Relaxed surfaces of Ag2I3Br (P-1)

Miller indices refer to the conventional cell with roughly a = 4.2 Å, b = 8.7 Å, c = 12.3 Å, alpha = 63.0°, beta = 83.0°, gamma = 67.9°. A slab's termination, or an adsorbate's site, needn't be the most stable one. Unless it was free, the lattice is the bulk crystal's, which may come from another functional.

A (100) slab (12 Ag, 6 Br and 18 I atoms), relaxed in r2SCAN+rVV10 with the first 16 atoms held:
36
Lattice="8.7082 0 0 -3.1383 10.9341 0 0 0 26.7994" pbc="T T F"
I 1.692 0.988 11.117
I 0.081 6.686 11.209
I 3.162 3.327 11.673
I 1.552 9.025 11.765
Br 6.494 0.736 12.506
I 4.646 6.109 12.516
Ag 4.516 9.072 13.046
Ag 6.223 3.546 13.075
Ag -1.385 6.237 13.724
Ag 0.322 0.71 13.753
I 0.193 3.673 14.283
Br -1.656 9.047 14.294
I 3.287 0.758 15.035
I 1.677 6.456 15.126
I 4.757 3.096 15.591
I 3.147 8.794 15.682
I 1.468 1.571 7.009
I 2.732 4.085 7.582
I 3.978 6.866 7.953
Br 5.832 0.588 8.32
Ag 8.272 1.387 9.092
Ag 4.692 2.776 9.322
Ag 3.17 9.129 9.467
Ag 5.898 6.529 9.967
I 7.232 3.943 10.141
Br 5.741 9.328 10.427
Br 7.806 0.454 16.372
I 6.315 5.839 16.658
Ag 7.648 3.253 16.832
Ag 1.669 0.653 17.332
Ag 0.146 7.006 17.477
Ag 5.275 8.395 17.707
Br -0.994 9.195 18.48
I 0.861 2.917 18.847
I 2.107 5.697 19.217
I 3.371 8.211 19.79

A (100) slab (12 Ag, 6 Br and 18 I atoms), relaxed in r2SCAN+rVV10 with the first 16 atoms held:
36
Lattice="8.7082 0 0 -3.1383 10.9341 0 0 0 26.6169" pbc="T T F"
I 1.692 0.988 11.026
I 0.081 6.686 11.117
I 3.162 3.327 11.582
I 1.552 9.025 11.673
Br 6.494 0.736 12.415
I 4.646 6.109 12.425
Ag 6.223 3.546 12.984
Ag 4.516 9.072 12.955
Ag -1.385 6.237 13.633
Ag 0.322 0.71 13.662
I 0.193 3.673 14.192
Br -1.656 9.047 14.202
I 3.287 0.758 14.944
I 1.677 6.456 15.035
I 4.757 3.096 15.499
I 3.147 8.794 15.591
I -1.145 7.306 7.289
I 0.417 9.559 7.733
I 3.485 6.004 7.896
Br 5.09 1.29 8.111
Ag 4.707 3.788 9.176
Ag 2.797 8.365 9.182
Ag 5.767 6.451 9.6
Ag 6.726 0.218 9.745
I 7.394 3.951 10.189
Br 5.412 9.304 10.209
Br 8.134 0.479 16.408
I 6.152 5.832 16.428
Ag -1.887 9.564 16.872
Ag -0.928 3.331 17.017
Ag 2.041 1.418 17.435
Ag 0.132 5.995 17.441
Br -0.251 8.493 18.506
I 1.354 3.778 18.721
I 4.421 0.223 18.884
I 5.984 2.477 19.327

A (010) slab (8 Ag, 4 Br and 12 I atoms), relaxed in r2SCAN+rVV10 with the first 10 atoms held:
24
Lattice="4.2361 0 0 -1.5032 12.1786 0 0 0 28.6584" pbc="T T F"
I 0.822 8.41 12.424
I 1.763 5.754 12.454
Br 2.984 2.705 12.564
I -0.365 11.441 12.675
Ag 0.858 1.828 14.228
Ag -0.174 4.64 14.43
I -0.454 7.206 15.984
Br 1.936 3.763 16.094
I 3.157 0.714 16.204
I 2.595 10.236 16.234
I 1.002 10.961 8.171
Br 2.924 7.37 8.593
I -0.405 4.705 8.911
I 0.56 2.051 8.979
Ag 0.813 8.637 9.681
Ag -1.205 10.818 10.093
Ag 2.642 0.761 10.588
Ag 2.278 5.707 18.071
Ag 0.386 7.829 18.566
Ag 2.604 10.01 18.978
I 1.089 1.763 19.747
I 0.124 4.417 19.679
Br 0.493 11.277 20.066
I 2.414 7.685 20.488

A (012) slab (8 Ag, 4 Br and 12 I atoms), relaxed in r2SCAN+rVV10 with the first 8 atoms held:
24
Lattice="4.2361 0 0 0.8201 15.3078 0 0 0 26.3793" pbc="T T F"
Ag 4.124 12.631 11.566
Ag 2.285 9.04 11.895
I 3.278 2.929 12.952
Br 1.207 6.643 13.11
Br 4.395 10.324 13.269
I 2.325 14.039 13.427
Ag 3.318 7.927 14.484
Ag 1.479 4.337 14.813
Br 1.152 2.255 7.032
I 4.081 13.569 7.146
Ag 2.052 15.167 8.139
Ag 3.346 1.892 8.693
I 4.1 11.141 8.915
I 4.231 8.426 9.926
I 2.297 3.805 10.457
I 1.106 15.125 10.771
I 0.26 1.843 15.608
I 3.306 13.162 15.922
I 1.372 8.542 16.454
I 1.503 5.827 17.464
Ag 2.257 15.075 17.686
Ag 3.551 1.801 18.24
I 1.522 3.399 19.234
Br 4.45 14.712 19.348

A (01-2) slab (12 Ag, 6 Br and 18 I atoms), relaxed in r2SCAN+rVV10 with the first 14 atoms held:
36
Lattice="4.2361 0 0 0.4097 24.1437 0 0 0 25.1543" pbc="T T F"
Br 0.569 12.717 10.66
Br 0.661 6.788 10.847
I 1.775 0.869 11.003
Ag 2.771 5.09 11.654
Ag 4.621 22.813 11.78
I 2.504 20.913 12.52
I 0.834 3.014 12.569
I 3.676 9.296 12.585
I 2.415 15.54 12.634
Ag 0.298 13.641 13.374
Ag 1.739 7.22 13.5
I 2.735 11.441 14.152
Br 3.849 5.522 14.307
Br 4.35 23.737 14.494
Br 1.687 13.853 7.221
I 3.055 7.598 7.587
I 1.777 10.295 7.786
Ag 3.886 12.25 7.994
Ag 0.93 5.778 8.195
I 3.117 3.99 8.571
I 0.444 16.454 8.894
I 3.345 22.659 8.917
Ag 1.244 20.939 9.839
Ag 2.709 14.339 9.87
I 3.745 18.66 10.386
I 1.174 17.793 14.768
Ag 3.675 15.514 15.315
Ag 2.21 22.115 15.284
I 1.574 13.795 16.237
I 4.476 19.999 16.26
I 1.392 8.32 16.583
Ag 3.579 6.532 16.96
Ag 0.624 0.06 17.161
I 2.732 2.015 17.368
I 1.454 4.712 17.567
Br 3.232 22.601 17.933

A (13-1) slab (20 Ag, 10 Br and 30 I atoms), relaxed in r2SCAN+rVV10 with the first 24 atoms held:
60
Lattice="12.4087 0 0 -0.8494 13.4364 0 0 0 25.4476" pbc="T T F"
I -0.659 12.735 11.518
Ag 2.269 12.992 11.536
I 6.058 2.957 11.699
Br 6.073 6.244 11.674
Ag 8.911 6.309 11.684
I 5.989 0.144 11.839
I -0.485 9.492 11.848
Ag 9.002 3.326 12.003
Br 11.84 3.392 12.013
I 11.856 6.678 11.988
Ag 2.386 10.08 12.151
I 5.314 10.337 12.169
I 9.38 0.904 13.755
Ag 12.308 1.162 13.773
I 2.839 4.563 13.936
Br 2.855 7.849 13.912
Ag 5.692 7.915 13.921
I 2.771 1.75 14.076
I 8.705 11.098 14.085
Ag 5.784 4.932 14.24
Br 8.621 4.998 14.25
I 8.637 8.284 14.225
Ag 11.576 11.686 14.388
I 2.096 11.943 14.406
I 5.734 3.457 7.242
I -0.584 13.001 7.19
Br 5.385 0.608 7.254
Br 0.418 3.228 7.257
I 6.153 6.297 7.301
I 11.585 7.087 7.278
I 11.74 10.102 7.33
Ag 2.997 3.337 7.673
Ag 8.885 6.801 7.823
Ag 2.788 0.37 7.925
I 2.854 11.24 9.126
Ag 5.494 12.227 9.211
I 9.319 1.369 9.273
I 8.269 11.972 9.315
Ag -0.283 4.956 9.351
Br 9.32 4.62 9.495
I 2.806 8.106 9.464
Ag 12.203 1.88 9.657
I 8.314 8.833 9.731
I 2.686 5.307 9.862
Ag 5.57 8.356 9.968
Br 2.619 1.957 10.163
Ag 9.198 2.827 15.904
Ag 2.53 9.548 16.132
I 11.837 6.43 16.247
Br -0.109 9.367 16.167
Ag 2.413 6.579 16.29
I 6.428 2.563 16.405
Br 5.844 6.766 16.384
I 11.79 3.599 16.5
Ag 8.264 13.219 16.458
I 5.494 12.827 16.722
I 11.008 13.38 16.743
I 5.232 9.969 16.773
Ag 4.504 4.46 16.958
I 2.679 5.376 18.726

A (10-1) slab (12 Ag, 6 Br and 18 I atoms), relaxed in r2SCAN+rVV10 with the first 14 atoms held:
36
Lattice="8.7082 0 0 -1.5429 11.3981 0 0 0 25.4538" pbc="T T F"
Ag 0.322 4.154 10.738
Ag 7.655 1.496 10.958
I 6.242 9.929 11.479
I 4.757 7.027 11.643
I 3.287 4.639 11.925
Br 1.483 1.901 12.138
Ag 0.211 10.465 12.569
Ag -0.89 7.714 12.884
Br -0.618 4.88 13.316
I 6.285 2.141 13.529
I 3.272 11.152 13.81
I 1.788 8.249 13.975
Ag 1.918 5.284 14.496
Ag 0.542 2.626 14.716
I 5.309 8.626 7.022
I 3.046 5.821 7.561
I 1.623 3.479 8.118
Br 0.357 0.832 8.587
Ag 5.195 10.927 8.623
Ag 5.523 6.256 8.928
Ag 7.107 8.671 9.029
Br 6.561 3.855 9.552
I 4.631 0.979 9.688
I 1.742 9.878 10.028
I 0.318 7.105 10.223
I -0.996 11.073 15.231
I 6.287 8.3 15.426
I 4.941 5.801 15.765
Br 3.012 2.926 15.902
Ag 0.922 9.507 16.425
Ag 4.049 0.524 16.526
Ag 2.834 7.251 16.831
Br 0.507 5.949 16.867
I 7.949 3.301 17.335
I 6.526 0.96 17.893
I 2.721 9.552 18.432

A (110) slab (12 Ag, 6 Br and 18 I atoms), relaxed in r2SCAN+rVV10 with the first 16 atoms held:
36
Lattice="8.1235 0 0 -2.9366 11.1209 0 0 0 27.2082" pbc="T T F"
Ag 1.482 5.339 11.329
Br 1.777 11.026 11.425
Br 1.914 2.511 11.654
Ag 2.209 8.197 11.75
I 6.01 2.804 12.269
I -1.027 5.333 12.872
Ag 2.596 0.22 13.289
I 3.248 5.982 13.59
I -0.056 8.359 13.618
Ag 3.533 3.001 13.919
I 4.219 9.008 14.336
I 0.118 0.417 14.939
Ag 0.983 6.144 15.458
Br 4.214 0.71 15.554
Br 1.415 3.316 15.783
Ag 1.71 9.003 15.879
Br 2.978 1.294 7.621
I 6.662 2.486 8.036
I -0.484 5.161 8.622
Ag 0.847 1.581 9.21
I 0.648 7.845 9.246
I 3.592 5.166 9.315
Ag -0.141 10.537 9.473
Ag 4.245 2.361 9.834
I 4.651 7.793 10.123
I -2.558 10.446 10.969
I 5.75 3.896 16.239
I -1.459 6.549 17.085
Ag 1.884 0.859 17.374
Ag 3.333 3.805 17.736
I -0.4 9.176 17.893
Ag 5.282 1.64 17.998
I 2.544 6.496 17.962
I 3.676 9.181 18.586
I 7.589 0.735 19.172
Br 3.15 1.927 19.587

A (021) slab (12 Ag, 6 Br and 18 I atoms), relaxed in r2SCAN+rVV10 with the first 14 atoms held:
36
Lattice="4.2361 0 0 0.2733 22.0013 0 0 0 25.8921" pbc="T T F"
I 2.094 5.702 10.688
I 0.502 14.293 11.202
Ag 1.814 8.637 11.312
I 3.282 2.758 11.447
I 4.222 0.259 12.348
Br 2.892 11.077 12.438
Ag 1.752 16.651 12.701
Ag 2.621 13.843 13.191
I 4.113 8.233 13.544
Br 1.481 19.417 13.454
I 0.818 5.735 14.445
Ag 2.559 21.857 14.581
I 3.871 16.201 14.69
I 2.006 2.79 15.204
I 3.721 4.589 6.598
I 1.881 13.99 7.355
Br 1.695 1.012 8.257
Ag 1.607 3.72 8.292
I 2.787 11.614 8.351
Ag 4.257 6.098 8.808
Ag 4.233 21.678 9.244
Br 3.965 8.881 9.416
I 2.276 19.685 9.535
I 3.486 17.206 10.388
Ag 0.793 11.364 10.618
Ag 3.58 19.13 15.274
I 0.887 13.288 15.504
I 2.098 10.809 16.357
Br 0.408 21.613 16.476
Ag 0.14 8.816 16.648
Ag 4.078 2.395 17.085
I 1.586 18.88 17.541
Ag 2.492 4.773 17.6
Br 2.404 7.481 17.635
I 2.492 16.504 18.537
I 0.378 3.904 19.294

A (011) slab (8 Ag, 4 Br and 12 I atoms), relaxed in r2SCAN+rVV10 with the first 10 atoms held:
24
Lattice="4.2361 0 0 1.7765 11.236 0 0 0 28.3152" pbc="T T F"
Ag 2.285 4.011 11.162
Ag 3.255 9.713 11.26
Ag 4.124 7.264 12.718
Ag 3.318 1.73 12.816
Br 4.395 4.411 13
I 5.374 10.002 13.279
I 1.381 2.148 15.046
I 2.325 7.521 15.037
I 2.321 0.134 16.778
I 3.266 5.507 16.769
I 3.322 5.276 7.154
I 2.215 0.138 7.268
I 5.027 9.419 8.905
I 4.269 3.483 8.978
I 2.016 6.968 10.69
Br 1.172 1.334 10.979
Br 4.719 3.249 18.728
I 5.012 9.069 18.868
Ag 2.839 1.448 19.202
Ag 4.825 6.158 19.173
Ag 2.629 10.752 19.943
Br 2.667 6.078 20.939
Ag 2.211 3.575 21.014
I 2.056 1.009 21.916

A (111) slab (24 Ag, 12 Br and 36 I atoms), relaxed in r2SCAN+rVV10 with the first 32 atoms held:
72
Lattice="8.1235 0 0 3.2478 22.2226 0 0 0 27.7062" pbc="T T F"
Br 1.777 7.978 11.196
Br 7.462 19.089 11.196
I 3.248 2.491 11.332
I 8.933 13.602 11.332
I 8.068 4.687 12.241
I 5.63 15.798 12.241
Br 7.101 10.312 12.377
Br 4.663 21.423 12.377
Ag 7.783 7.577 13.044
Ag 5.345 18.689 13.044
Ag 0.983 1.947 13.126
I 4.219 5.023 13.149
I 3.074 10.356 13.058
Ag 6.669 13.058 13.126
I 9.905 16.134 13.149
I 8.76 21.467 13.058
I 6.597 1.368 14.557
Ag 1.71 4.444 14.58
I 5.305 7.147 14.649
I 4.16 12.48 14.557
Ag 7.395 15.555 14.58
I 2.867 18.258 14.649
Ag 8.72 9.925 14.662
Ag 6.282 21.036 14.662
Br 1.278 7.191 15.329
Br 6.963 18.302 15.329
I 2.749 1.704 15.465
I 8.434 12.815 15.465
I 7.569 3.9 16.374
I 5.131 15.012 16.374
Br 6.602 9.525 16.51
Br 4.165 20.636 16.51
I 8.064 14.68 7.127
I 0.844 5.14 7.701
Br 8.473 10.036 7.907
Br 1.997 0.275 8.205
I 9.767 16.6 8.59
I 3.13 11.242 8.682
Ag 7.782 12.509 8.865
I 5.98 0.149 9.024
Ag 1.465 2.74 9.046
I 4.55 6.205 8.951
Ag 8.325 7.494 9.007
Ag 3.554 21.043 9.677
I 5.107 12.734 9.945
I 3.515 18.348 10.101
Ag 2.15 5.201 10.308
Ag 6.653 21.586 10.363
I 7.023 2.363 10.514
I 5.833 8.119 10.509
Ag 9.227 10.716 10.705
Ag 7.916 16.433 10.715
Ag 6.149 12.181 16.991
Ag 4.837 17.898 17.001
I 3.794 4.028 17.193
I 8.231 20.494 17.198
Ag 7.412 7.028 17.343
Ag 0.543 1.19 17.398
I 2.426 10.265 17.605
I 8.957 15.88 17.762
Ag 2.387 7.571 18.03
Ag 1.228 3.651 18.661
I 4.836 6.242 18.682
Ag 5.739 21.12 18.7
I 6.267 0.186 18.755
Ag 6.283 16.105 18.841
I 2.811 17.372 19.024
I 4.297 12.014 19.117
Br 8.82 6.116 19.501
Br 5.591 18.578 19.799
I 1.849 1.251 20.006
I 6 13.934 20.579

A (-111) slab (48 Ag, 24 Br and 72 I atoms), relaxed in r2SCAN+rVV10 with the first 36 atoms held:
144
Lattice="-3.1612 10.9275 0 -29.9154 -10.9275 0 0 0 26.7837" pbc="T T F"
Br -28.838 -9.244 13.392
Br -20.973 1.684 13.392
Br -9.948 1.684 13.392
I -21.276 -6.696 13.539
I -30.673 -3.867 13.51
I -19.648 -3.867 13.51
I -13.412 4.231 13.539
I -2.386 4.231 13.539
I -11.783 7.06 13.51
I -22.868 -0.993 13.614
I -11.842 -0.993 13.614
I -3.978 9.935 13.614
Ag -26.024 -9.184 13.652
Ag -28.947 -6.386 13.73
Ag -17.922 -6.386 13.73
Ag -27.745 -3.661 13.668
Ag -16.719 -3.661 13.668
Ag -30.668 -0.864 13.746
Ag -19.643 -0.864 13.746
Ag -8.617 -0.864 13.746
Ag -18.159 1.744 13.652
Ag -7.134 1.744 13.652
Ag -10.058 4.541 13.73
Ag -8.855 7.266 13.668
I -25.96 1.873 13.784
I -14.935 1.873 13.784
I -3.909 1.873 13.784
I -26.019 -6.18 13.888
I -24.39 -3.351 13.859
I -13.365 -3.351 13.859
I -18.154 4.748 13.888
I -7.129 4.748 13.888
I -5.5 7.577 13.859
Br -27.854 -0.804 14.006
Br -16.829 -0.804 14.006
Br -5.803 -0.804 14.006
I -25.067 -4.201 6.172
I -6.297 6.268 6.251
I -14.25 -3.749 6.355
Br -15.412 1.212 6.75
Br -4.548 1.825 6.796
I -18.74 4.465 6.878
I -26.807 -7.175 7.136
I -6.861 -1.321 7.091
I -8.273 3.918 7.109
I -20.071 1.913 7.191
I -21.111 -6.511 7.403
I -17.692 -1.418 7.354
I -28.408 -1.319 7.361
I -13.215 4.521 7.447
I -30.026 -3.724 7.542
I -19.324 -3.672 7.507
I -11.536 7.268 7.529
I -28.475 -9.357 7.581
Ag -4.557 4.491 7.564
I -1.709 4.617 7.556
Ag -11.972 -4.303 7.741
Br -23.002 -0.662 7.685
I -9.947 1.716 7.673
Ag -16.025 3.678 7.694
Ag -23.976 -6.119 7.849
Ag -25.654 -1.909 7.824
Ag -14.624 -1.253 7.813
Ag -12.942 1.392 7.782
Ag -23.076 -3.348 7.926
Br -3.751 9.995 7.939
Br -11.775 -1.173 7.963
Ag -2.484 0.974 8.084
Ag -4.663 7.419 8.054
Ag -22.585 2.249 8.234
Ag -5.248 0.224 8.832
I -5.247 4.18 10.405
Ag -28.811 -9.295 10.54
I -24.134 -6.958 10.517
Ag -20.779 -6.408 10.476
I -11.579 -4.096 10.514
I -22.466 -4.01 10.512
Ag -19.497 -3.767 10.53
Ag -30.471 -3.742 10.521
I -3.678 -1.304 10.543
Br -23.831 1.699 10.545
Br -12.911 1.664 10.487
Br -1.68 1.716 10.523
I -16.389 4.034 10.497
I -3.532 6.936 10.52
I -25.665 -9.301 10.646
I -17.867 -6.338 10.638
I -25.694 -1.204 10.621
Ag -22.639 -0.928 10.559
Ag -21.011 1.606 10.608
Ag -10.106 1.561 10.627
I -6.846 1.845 10.599
Ag -12.956 4.476 10.582
Ag -1.807 4.513 10.559
Ag -11.796 7.198 10.556
I -8.459 7.248 10.617
I -28.794 -6.311 10.726
I -27.192 -3.634 10.714
I -16.287 -3.539 10.678
I -14.812 -1.131 10.653
Ag -11.555 -1.033 10.724
I -17.891 1.655 10.696
I -10.064 4.617 10.692
Ag -3.585 10.022 10.748
Br -19.845 -0.957 10.803
Br -30.652 -0.947 10.884
Br -8.686 -0.92 10.889
Br -18.109 2.034 16.367
I -8.847 -0.843 16.563
Br -25.507 -8.803 16.664
Ag -22.866 -8.249 16.663
I -29.528 -6.612 16.711
I -18.519 -6.644 16.72
Ag -25.821 -6.006 16.745
Ag -13.805 -3.231 16.745
I -19.858 -0.768 16.728
I -30.807 -0.695 16.685
Ag -15.159 1.73 16.696
Ag -3.982 1.795 16.713
I -10.613 4.179 16.676
Ag -17.665 4.845 16.736
I -16.613 -4.061 16.811
I -27.81 -3.934 16.761
Ag -24.725 -3.306 16.812
Ag -27.963 -0.787 16.804
Ag -16.989 -0.611 16.805
Br -6.567 2.267 16.848
Ag -6.984 4.907 16.817
I -8.963 6.955 16.759
Ag -6.053 7.604 16.8
Ag -6.122 -0.806 16.861
I -12.203 1.87 16.888
I -23.331 1.967 16.969
I -1.19 1.952 16.956
I -21.479 -3.036 17.19
I -2.573 7.921 17.162
I -11.063 -3.584 17.292
Br -25.417 -0.822 17.413
Br -3.568 -0.84 17.565
I -4.302 5.494 17.632
Br -14.532 -0.859 17.656
I -23.282 -5.604 17.87
I -15.304 4.781 18.21
Br -15.903 2.248 19.279
